Relaxed structures: F-43m ZnS(110) on I-42d AgGaTe2(101)

6 cells of ZnS(110) on 3 of AgGaTe2(101), with [1-10] along [1-3-1]; the film is strained by +3.5% and +1.9% in the plane and −1.8% along its normal. The learned potential PET-MAD placed the film on the substrate, for up to three pairs of terminations. DFT then relaxed up to 6 Å on each side of the interface, with the rest of the substrate held and the rest of the film rigid, and the same atoms of each slab alone.

The strained slab of F-43m ZnS(110) alone (60 S and 60 Zn atoms), relaxed in r2SCAN+rVV10:
120
Lattice="9.4794 6.8112 0 -9.4794 6.8112 0 0 0 30.24" pbc="T T F"
S 1.761 1.549 6.656
S -4.559 3.82 6.653
S 4.92 3.819 6.655
S -1.398 6.089 6.654
S 8.08 6.091 6.656
S 1.762 8.36 6.655
Zn -2.381 4.119 7.191
Zn -8.7 6.391 7.193
Zn 0.78 6.391 7.192
Zn -5.539 8.661 7.193
Zn 3.941 8.661 7.193
Zn -2.381 10.933 7.193
Zn 0.995 2.669 8.528
Zn -5.325 4.937 8.529
Zn 4.156 4.939 8.529
Zn -2.165 7.207 8.528
Zn 7.316 7.211 8.529
Zn 0.994 9.478 8.528
S -1.362 2.629 8.603
S 1.799 4.901 8.604
S -4.522 7.17 8.605
S 4.959 7.172 8.605
S -1.362 9.44 8.604
S 1.797 11.71 8.604
S 1.792 1.506 10.449
S -4.528 3.776 10.45
S 4.952 3.776 10.449
S -1.368 6.046 10.45
S 8.111 6.047 10.448
S 1.791 8.317 10.449
Zn -2.163 3.808 10.485
Zn 0.996 6.078 10.485
Zn -5.324 8.349 10.485
Zn 4.155 8.347 10.485
Zn -2.163 10.62 10.484
Zn 0.995 12.89 10.484
S -1.355 2.626 12.324
Zn 1.003 2.662 12.325
Zn -5.317 4.932 12.325
S 1.805 4.896 12.324
Zn 4.162 4.932 12.325
S -4.515 7.167 12.324
Zn -2.157 7.203 12.325
S 4.964 7.167 12.324
Zn 7.322 7.203 12.325
S -1.355 9.437 12.324
Zn 1.003 9.473 12.325
S 1.805 11.708 12.324
S 1.805 1.491 14.187
S -4.515 3.761 14.187
Zn -2.157 3.797 14.189
S 4.964 3.761 14.187
S -1.355 6.032 14.187
S 8.124 6.032 14.187
Zn 1.003 6.067 14.189
Zn -5.317 8.338 14.189
S 1.805 8.302 14.187
Zn 4.162 8.338 14.189
Zn -2.157 10.608 14.189
Zn 1.003 12.879 14.189
S -1.355 2.626 16.051
Zn 1.003 2.662 16.052
Zn -5.317 4.932 16.052
S 1.805 4.896 16.051
Zn 4.162 4.932 16.052
S -4.515 7.167 16.051
Zn -2.157 7.203 16.052
S 4.964 7.167 16.051
Zn 7.322 7.203 16.052
S -1.355 9.437 16.051
Zn 1.003 9.473 16.052
S 1.805 11.708 16.051
S 1.805 1.491 17.915
S -4.515 3.761 17.915
Zn -2.157 3.797 17.916
S 4.964 3.761 17.915
S -1.355 6.032 17.915
S 8.124 6.032 17.915
Zn 1.003 6.067 17.916
Zn -5.317 8.338 17.916
S 1.805 8.302 17.915
Zn 4.162 8.338 17.916
Zn -2.157 10.608 17.916
Zn 1.003 12.879 17.916
S -1.365 2.639 19.792
Zn 0.997 2.671 19.752
Zn -5.323 4.941 19.752
S 1.795 4.91 19.792
Zn 4.157 4.941 19.752
S -4.525 7.18 19.792
Zn -2.163 7.212 19.752
S 4.955 7.18 19.792
Zn 7.317 7.212 19.752
S -1.365 9.451 19.792
Zn 0.997 9.482 19.752
S 1.795 11.721 19.792
S 1.8 1.494 21.636
S -4.519 3.764 21.636
S 4.96 3.764 21.636
S -1.359 6.035 21.636
S 8.12 6.035 21.636
S 1.8 8.305 21.636
Zn -2.164 3.8 21.711
Zn 0.996 6.071 21.711
Zn -5.324 8.341 21.711
Zn 4.156 8.341 21.711
Zn -2.164 10.611 21.711
Zn 0.996 12.882 21.711
Zn 0.785 2.984 23.05
Zn -5.534 5.255 23.05
Zn 3.945 5.255 23.05
Zn -2.374 7.525 23.05
Zn 7.105 7.525 23.05
Zn 0.785 9.796 23.05
S -1.394 2.685 23.587
S 1.766 4.955 23.587
S -4.554 7.226 23.587
S 4.926 7.226 23.587
S -1.394 9.496 23.587
S 1.766 11.766 23.587

The interface (24 Ag, 24 Ga, 60 S, 48 Te and 60 Zn atoms), relaxed in r2SCAN+rVV10:
216
Lattice="9.4794 6.8112 0 -9.4794 6.8112 0 0 0 53.76" pbc="T T F"
Te -2.209 4.024 6.851
Te 4.111 4.024 6.851
Te 0.951 10.835 6.851
Ag -0.165 2.561 7.574
Ag -3.325 9.372 7.574
Ag 2.995 9.372 7.574
Ag -6.674 5.405 8.28
Ag -0.354 5.405 8.28
Ag 5.965 5.405 8.28
Te -7.745 8.007 8.762
Te -1.425 8.007 8.762
Te 4.894 8.007 8.762
Ga -3.075 3.361 9.211
Ga 3.245 3.361 9.211
Ga 0.085 10.172 9.211
Te -4.59 5.393 10.026
Te 1.73 5.393 10.026
Te -1.43 12.204 10.026
Ga 0.014 0.698 10.704
Ga -3.146 7.51 10.704
Ga 3.174 7.51 10.704
Te -1.572 2.707 11.292
Te -4.732 9.518 11.292
Te 1.588 9.518 11.292
Ag -6.32 4.827 12.109
Ag 0 4.827 12.109
Ag 6.32 4.827 12.109
Te -8.011 6.896 12.809
Te -1.692 6.896 12.809
Te 4.628 6.896 12.809
Ag -6.32 8.966 13.508
Ag 0 8.966 13.508
Ag 6.32 8.966 13.508
Te -4.74 4.276 14.307
Te 1.58 4.276 14.307
Te -1.58 11.087 14.307
Ga -3.16 6.293 14.908
Ga 3.16 6.293 14.908
Ga 0 13.104 14.908
Te -1.468 1.551 15.608
Te -4.628 8.362 15.608
Te 1.692 8.362 15.608
Ga 0 3.62 16.308
Ga -3.16 10.432 16.308
Ga 3.16 10.432 16.308
Te -1.58 5.638 16.908
Te 4.74 5.638 16.908
Te 1.58 12.449 16.908
Ag -6.32 7.759 17.707
Ag 0 7.759 17.707
Ag 6.32 7.759 17.707
Te 1.468 3.017 18.407
Te -1.692 9.828 18.407
Te 4.628 9.828 18.407
Ag -3.16 5.086 19.107
Ag 3.16 5.086 19.107
Ag 0 11.897 19.107
Te -4.74 7.207 19.906
Te 1.58 7.207 19.906
Te 7.899 7.207 19.906
Ga 0 2.414 20.506
Ga -3.16 9.225 20.506
Ga 3.16 9.225 20.506
Te -1.468 4.483 21.206
Te 4.852 4.483 21.206
Te 1.692 11.294 21.206
Ga -6.32 6.552 21.906
Ga 0 6.552 21.906
Ga 6.32 6.552 21.906
Te 1.58 1.758 22.507
Te -1.58 8.569 22.507
Te 4.74 8.569 22.507
Ag -3.12 3.839 23.338
Ag 3.147 3.905 23.326
Ag 0.07 10.682 23.435
Te -4.74 6.008 23.882
Te 7.695 5.922 24.049
Te 1.403 5.944 24.061
Ag 0.148 1.004 24.735
Ag 3.31 7.851 24.777
Ag -3.112 8.082 24.752
Te -1.548 3.063 25.44
Te 1.843 10.147 25.539
Te -4.703 10.24 25.54
Ga -0.255 5.304 26.04
Ga -6.106 5.459 26.032
Ga 6.186 5.593 26.216
Ga 2.669 2.797 26.839
Ga -0.369 9.815 26.819
Te -7.737 7.243 26.915
Te -1.537 7.5 26.931
Te 4.658 7.488 27.181
Ga -3.175 2.699 27.528
Te -3.905 5.21 27.462
Te -1.405 11.947 27.949
Te 1.155 4.419 28.11
S -2.521 2.756 29.852
Zn -0.131 2.709 30.044
S 3.954 4.833 30.014
S 0.692 7.192 30.021
S -2.573 9.208 30.05
S 0.482 0.494 30.101
S -6.041 4.82 30.114
Zn 6.246 4.576 30.2
Zn -3.747 4.858 30.178
Zn 2.916 6.817 30.417
Zn -6.839 6.876 30.547
Zn -0.387 9.102 30.59
Zn -0.184 6.034 31.845
Zn 6.15 8.274 31.787
S 0.656 3.839 31.915
Zn 3.042 3.763 31.85
S -2.579 5.984 31.854
S 6.919 6.053 31.885
Zn -3.379 8.207 31.929
S -5.725 8.314 31.935
S 3.802 8.335 31.905
Zn -0.245 12.937 31.934
Zn 2.862 10.52 32
S 0.521 10.647 31.991
S -2.545 2.617 33.706
Zn -0.178 2.629 33.758
S -5.706 4.908 33.809
Zn -3.34 4.855 33.77
S 3.753 4.923 33.783
Zn 6.104 4.896 33.775
Zn -6.513 7.138 33.815
S -8.865 7.208 33.82
S 0.584 7.198 33.771
Zn 2.961 7.154 33.787
Zn -0.254 9.418 33.834
S -2.6 9.453 33.786
Zn 2.959 3.75 35.645
S 0.601 3.785 35.644
Zn -0.201 6.02 35.645
S -2.559 6.056 35.644
S 6.921 6.056 35.644
S -5.718 8.326 35.644
Zn -3.361 8.29 35.645
S 3.761 8.326 35.644
Zn 6.119 8.29 35.645
S 0.601 10.597 35.644
Zn 2.959 10.561 35.645
Zn -0.201 12.831 35.645
Zn -0.201 2.615 37.508
S -2.559 2.65 37.507
S -5.718 4.921 37.507
Zn -3.361 4.885 37.508
S 3.761 4.921 37.507
Zn 6.119 4.885 37.508
S -8.878 7.191 37.507
Zn -6.52 7.155 37.508
S 0.601 7.191 37.507
Zn 2.959 7.155 37.508
Zn -0.201 9.426 37.508
S -2.559 9.461 37.507
Zn 2.959 3.75 39.372
S 0.601 3.785 39.371
Zn -0.201 6.02 39.372
S -2.559 6.056 39.371
S 6.921 6.056 39.371
S -5.718 8.326 39.371
Zn -3.361 8.29 39.372
S 3.761 8.326 39.371
Zn 6.119 8.29 39.372
S 0.601 10.597 39.371
Zn 2.959 10.561 39.372
Zn -0.201 12.831 39.372
Zn -0.201 2.615 41.236
S -2.559 2.65 41.235
S -5.718 4.921 41.235
Zn -3.361 4.885 41.236
S 3.761 4.921 41.235
Zn 6.119 4.885 41.236
S -8.878 7.191 41.235
Zn -6.52 7.155 41.236
S 0.601 7.191 41.235
Zn 2.959 7.155 41.236
Zn -0.201 9.426 41.236
S -2.559 9.461 41.235
Zn 2.953 3.741 43.072
S 0.591 3.772 43.112
S -2.568 6.043 43.112
Zn -0.207 6.011 43.072
S 6.911 6.042 43.112
S -5.728 8.313 43.112
Zn -3.366 8.282 43.072
S 3.751 8.313 43.112
Zn 6.113 8.282 43.072
S 0.592 10.583 43.112
Zn 2.953 10.552 43.072
Zn -0.207 12.822 43.072
S -2.563 2.647 44.956
Zn -0.207 2.611 45.031
S -5.723 4.918 44.956
Zn -3.367 4.882 45.031
S 3.757 4.918 44.956
Zn 6.112 4.882 45.031
S -8.883 7.188 44.956
Zn -6.527 7.152 45.031
S 0.597 7.188 44.956
Zn 2.953 7.152 45.031
Zn -0.207 9.422 45.031
S -2.563 9.459 44.956
Zn 2.742 3.427 46.37
Zn -0.418 5.698 46.37
Zn -3.578 7.968 46.37
Zn 5.902 7.968 46.37
Zn 2.742 10.238 46.37
Zn -0.418 12.509 46.37
S 0.562 3.727 46.907
S -2.597 5.997 46.907
S 6.882 5.997 46.907
S -5.757 8.268 46.907
S 3.722 8.268 46.907
S 0.562 10.538 46.907
